Relaxed structures: Pnma TiSi(210) on P21/c HfO2(10-1)

2 cells of TiSi(210) on 3 of HfO2(10-1), with [001] along [010]; the film is strained by +3.7% and +3.2% in the plane and −1.1% along its normal. The learned potential PET-MAD placed the film on the substrate, for up to three pairs of terminations. DFT then relaxed up to 6 Å on each side of the interface, with the rest of the substrate held and the rest of the film rigid, and the same atoms of each slab alone.

The interface (60 Hf, 120 O, 40 Si and 40 Ti atoms), relaxed in r2SCAN+rVV10:
260
Lattice="5.1704 0 0 0 20.1034 0 0 0 44.8" pbc="T T F"
O 4.761 5.865 6.71
O 4.761 12.566 6.71
O 4.761 19.267 6.71
Hf 4.998 0.942 7.647
O 3.947 2.889 7.617
Hf 4.998 7.643 7.647
O 3.947 9.59 7.617
Hf 4.998 14.344 7.647
O 3.947 16.291 7.617
O 1.231 2.549 7.83
O 1.231 9.25 7.83
O 1.231 15.951 7.83
Hf 0.091 4.399 8.025
Hf 0.091 11.1 8.025
Hf 0.091 17.801 8.025
O 0.968 6.368 8.669
O 0.968 13.069 8.669
O 0.968 19.77 8.669
O 3.497 0.722 8.877
O 3.497 7.423 8.877
O 3.497 14.124 8.877
Hf 2.743 2.687 9.316
Hf 2.743 9.388 9.316
Hf 2.743 16.089 9.316
O 3.851 4.677 9.52
O 3.851 11.378 9.52
O 3.851 18.079 9.52
O 1.332 4.205 9.857
O 1.332 10.906 9.857
O 1.332 17.608 9.857
Hf 2.378 6.146 10.07
Hf 2.378 12.847 10.07
Hf 2.378 19.548 10.07
O 1.713 1.393 10.597
O 1.713 8.094 10.597
O 1.713 14.795 10.597
O 4.292 2.514 10.79
O 4.292 9.215 10.79
O 4.292 15.916 10.79
Hf 4.954 4.398 11.434
Hf 4.954 11.099 11.434
Hf 4.954 17.8 11.434
O 3.93 6.389 11.586
O 3.93 13.091 11.586
O 3.93 19.792 11.586
O 1.254 5.922 11.855
O 1.254 12.623 11.855
O 1.254 19.324 11.855
Hf 0.209 1.22 11.962
Hf 0.209 7.921 11.962
Hf 0.209 14.622 11.962
O 0.848 3.136 12.626
O 0.848 9.838 12.626
O 0.848 16.539 12.626
O 3.433 4.235 12.789
O 3.433 10.936 12.789
O 3.433 17.637 12.789
Hf 2.799 6.173 13.423
Hf 2.799 12.874 13.423
Hf 2.799 19.575 13.423
O 3.837 1.446 13.563
O 3.837 8.147 13.563
O 3.837 14.848 13.563
O 1.334 0.967 13.826
O 1.334 7.668 13.826
O 1.334 14.369 13.826
Hf 2.371 2.941 13.966
Hf 2.371 9.642 13.966
Hf 2.371 16.343 13.966
O 1.737 4.879 14.601
O 1.737 11.58 14.601
O 1.737 18.281 14.601
O 4.323 5.977 14.763
O 4.323 12.678 14.763
O 4.323 19.38 14.763
Hf 4.956 1.214 15.398
Hf 4.956 7.915 15.398
Hf 4.956 14.616 15.398
O 3.919 3.188 15.538
O 3.919 9.889 15.538
O 3.919 16.59 15.538
O 1.252 2.709 15.8
O 1.252 9.41 15.8
O 1.252 16.111 15.8
Hf 0.214 4.683 15.941
Hf 0.214 11.384 15.941
Hf 0.214 18.086 15.941
O 0.848 6.621 16.575
O 0.848 13.322 16.575
O 0.848 20.023 16.575
O 3.433 1.018 16.738
O 3.433 7.72 16.738
O 3.433 14.421 16.738
Hf 2.799 2.956 17.372
Hf 2.799 9.657 17.372
Hf 2.799 16.358 17.372
O 3.837 4.93 17.512
O 3.837 11.631 17.512
O 3.837 18.332 17.512
O 1.334 4.452 17.775
O 1.334 11.153 17.775
O 1.334 17.854 17.775
Hf 2.371 6.426 17.915
Hf 2.371 13.127 17.915
Hf 2.371 19.828 17.915
O 1.737 1.662 18.549
O 1.737 8.363 18.549
O 1.737 15.064 18.549
O 4.323 2.761 18.712
O 4.323 9.462 18.712
O 4.323 16.163 18.712
Hf 4.956 4.698 19.347
Hf 4.956 11.399 19.347
Hf 4.956 18.101 19.347
O 3.919 6.673 19.487
O 3.919 13.374 19.487
O 3.919 20.075 19.487
O 1.252 6.194 19.749
O 1.252 12.895 19.749
O 1.252 19.596 19.749
Hf 0.214 1.467 19.89
Hf 0.214 8.168 19.89
Hf 0.214 14.869 19.89
O 0.848 3.404 20.524
O 0.848 10.105 20.524
O 0.848 16.807 20.524
O 3.433 4.503 20.687
O 3.433 11.204 20.687
O 3.433 17.905 20.687
Hf 2.79 6.428 21.345
Hf 2.811 13.133 21.332
Hf 2.778 19.842 21.323
O 3.846 15.095 21.443
O 3.823 1.723 21.47
O 3.851 8.425 21.497
O 1.319 1.247 21.744
O 1.342 7.932 21.719
O 1.346 14.642 21.713
Hf 2.384 16.607 21.834
Hf 2.353 3.225 21.88
Hf 2.372 9.926 21.884
O 1.684 5.127 22.507
O 1.716 11.846 22.471
O 1.717 18.529 22.474
O 4.266 6.26 22.738
O 4.284 19.666 22.671
O 4.283 12.967 22.756
Hf 4.92 1.47 23.312
Hf 5.013 8.224 23.296
Hf 4.988 14.867 23.286
O 3.971 16.811 23.358
O 3.885 3.412 23.473
O 3.98 10.211 23.492
O 1.328 9.645 23.733
O 1.319 16.376 23.728
O 1.24 2.963 23.776
Hf 0.183 18.342 23.849
Hf 0.133 4.947 23.913
Hf 0.283 11.68 23.929
O 0.863 0.141 24.401
O 0.909 6.869 24.442
O 0.984 13.665 24.425
O 3.51 1.334 24.821
O 3.611 8.062 24.751
O 3.584 14.784 24.768
Hf 2.803 16.693 25.178
O 3.697 18.542 25.159
Hf 2.683 3.194 25.335
O 3.697 5.097 25.376
Hf 2.955 9.999 25.373
O 1.584 11.465 25.513
O 4.074 12.011 25.579
O 1.2 4.646 25.749
Hf 2.459 6.704 25.672
O 1.236 18 25.727
Hf 2.329 19.974 25.733
Hf 2.488 13.336 25.75
O 1.546 1.771 26.5
O 1.877 8.668 26.557
O 1.969 15.394 26.63
Si 0.986 5.01 27.535
Si 0.582 14.834 27.606
Si 4.661 9.856 27.669
Ti 4.691 12.417 27.806
Ti 0.846 17.75 27.762
Si 4.785 20.002 27.76
Ti 5.145 2.41 27.854
Ti 0.979 7.558 28.055
Ti 3.383 15.519 28.312
Si 3.374 18.204 28.326
Ti 2.197 0.567 28.431
Si 2.563 3.202 28.43
Ti 3.694 5.447 28.382
Ti 2.044 10.271 28.364
Si 2.225 13.008 28.435
Si 3.547 7.974 28.471
Si 0.926 2.16 30.122
Si 0.773 12.122 30.098
Si 4.837 17.189 30.056
Si 4.924 7.104 30.186
Ti 0.917 14.809 30.178
Ti 0.989 4.789 30.273
Ti 4.798 9.754 30.269
Ti 4.798 19.847 30.317
Ti 3.592 2.697 30.721
Ti 2.247 7.698 30.721
Ti 3.48 12.731 30.705
Ti 2.186 17.787 30.678
Si 2.324 0.327 30.904
Si 3.472 5.33 30.901
Si 2.304 10.346 30.871
Si 3.411 15.394 30.855
Si 4.935 4.341 32.516
Si 0.85 9.366 32.511
Si 4.908 14.396 32.48
Si 0.856 19.419 32.524
Ti 0.936 1.964 32.657
Ti 4.831 6.988 32.657
Ti 0.936 12.016 32.657
Ti 4.831 17.039 32.657
Ti 2.243 4.934 33.11
Ti 3.525 9.958 33.11
Ti 2.243 14.985 33.11
Ti 3.525 20.009 33.11
Si 3.436 2.551 33.264
Si 2.335 7.577 33.265
Si 3.436 12.603 33.264
Si 2.335 17.628 33.265
Si 4.936 1.604 34.878
Si 0.831 6.629 34.876
Si 4.936 11.655 34.878
Si 0.831 16.68 34.876
Ti 4.802 4.243 35.067
Ti 0.962 9.269 35.067
Ti 4.802 14.295 35.067
Ti 0.962 19.321 35.067
Ti 2.252 2.195 35.527
Ti 3.515 7.22 35.528
Ti 2.252 12.247 35.527
Ti 3.515 17.272 35.528
Si 2.267 4.838 35.634
Si 3.501 9.864 35.636
Si 2.267 14.89 35.634
Si 3.501 19.916 35.636
Ti 4.844 1.542 37.366
Ti 0.925 6.568 37.364
Ti 4.844 11.594 37.366
Ti 0.925 16.62 37.364
Si 0.91 3.902 37.504
Si 4.858 8.927 37.507
Si 0.91 13.954 37.504
Si 4.858 18.979 37.507
Ti 3.551 4.519 37.733
Ti 2.215 9.544 37.735
Ti 3.551 14.571 37.733
Ti 2.215 19.596 37.735
Si 2.355 2.076 38.149
Si 2.355 12.128 38.149
Si 3.413 7.105 38.152
Si 3.413 17.157 38.152

The strained slab of Pnma TiSi(210) alone (40 Si and 40 Ti atoms), relaxed in r2SCAN+rVV10:
80
Lattice="5.1704 0 0 0 20.1034 0 0 0 24" pbc="T T F"
Si 0.82 4.925 6.751
Si 4.965 9.95 6.751
Si 0.82 14.976 6.751
Si 4.965 20.002 6.751
Ti 4.8 2.49 7.135
Ti 0.985 7.516 7.135
Ti 4.8 12.542 7.135
Ti 0.985 17.568 7.135
Si 2.282 3.094 7.359
Si 3.503 8.12 7.36
Si 2.282 13.146 7.359
Si 3.503 18.171 7.36
Ti 2.274 0.434 7.51
Ti 3.511 5.46 7.51
Ti 2.274 10.486 7.51
Ti 3.511 15.512 7.51
Si 0.931 2.121 9.231
Si 4.854 7.147 9.231
Si 0.931 12.173 9.231
Si 4.854 17.199 9.231
Ti 0.946 4.781 9.372
Ti 4.839 9.807 9.372
Ti 0.946 14.833 9.372
Ti 4.839 19.858 9.372
Ti 3.564 2.705 9.799
Ti 2.221 7.731 9.799
Ti 3.564 12.756 9.799
Ti 2.221 17.782 9.799
Si 2.349 0.324 10.008
Si 3.437 5.35 10.007
Si 2.349 10.376 10.008
Si 3.437 15.402 10.007
Si 4.925 4.368 11.622
Si 0.861 9.393 11.622
Si 4.925 14.419 11.622
Si 0.861 19.445 11.622
Ti 0.945 1.996 11.772
Ti 4.839 7.02 11.772
Ti 0.945 12.048 11.772
Ti 4.839 17.072 11.772
Ti 2.252 4.966 12.225
Ti 3.534 9.99 12.225
Ti 2.252 15.018 12.225
Ti 3.534 20.042 12.225
Si 3.445 2.583 12.38
Si 2.343 7.609 12.38
Si 3.445 12.635 12.38
Si 2.343 17.661 12.38
Si 4.945 1.636 13.993
Si 0.84 6.661 13.992
Si 4.945 11.688 13.993
Si 0.84 16.713 13.992
Ti 4.811 4.276 14.182
Ti 0.97 9.301 14.182
Ti 4.811 14.328 14.182
Ti 0.97 19.353 14.182
Ti 2.261 2.228 14.643
Ti 3.524 7.253 14.643
Ti 2.261 12.28 14.643
Ti 3.524 17.305 14.643
Si 2.276 4.871 14.749
Si 2.276 14.922 14.749
Si 3.51 9.896 14.751
Si 3.51 19.948 14.751
Ti 4.853 1.575 16.481
Ti 0.934 6.601 16.48
Ti 4.853 11.626 16.481
Ti 0.934 16.652 16.48
Si 0.919 3.935 16.619
Si 4.867 8.96 16.622
Si 0.919 13.987 16.619
Si 4.867 19.012 16.622
Ti 3.56 4.552 16.849
Ti 2.224 9.576 16.85
Ti 3.56 14.604 16.849
Ti 2.224 19.628 16.85
Si 2.364 2.109 17.264
Si 3.422 7.137 17.267
Si 2.364 12.16 17.264
Si 3.422 17.189 17.267
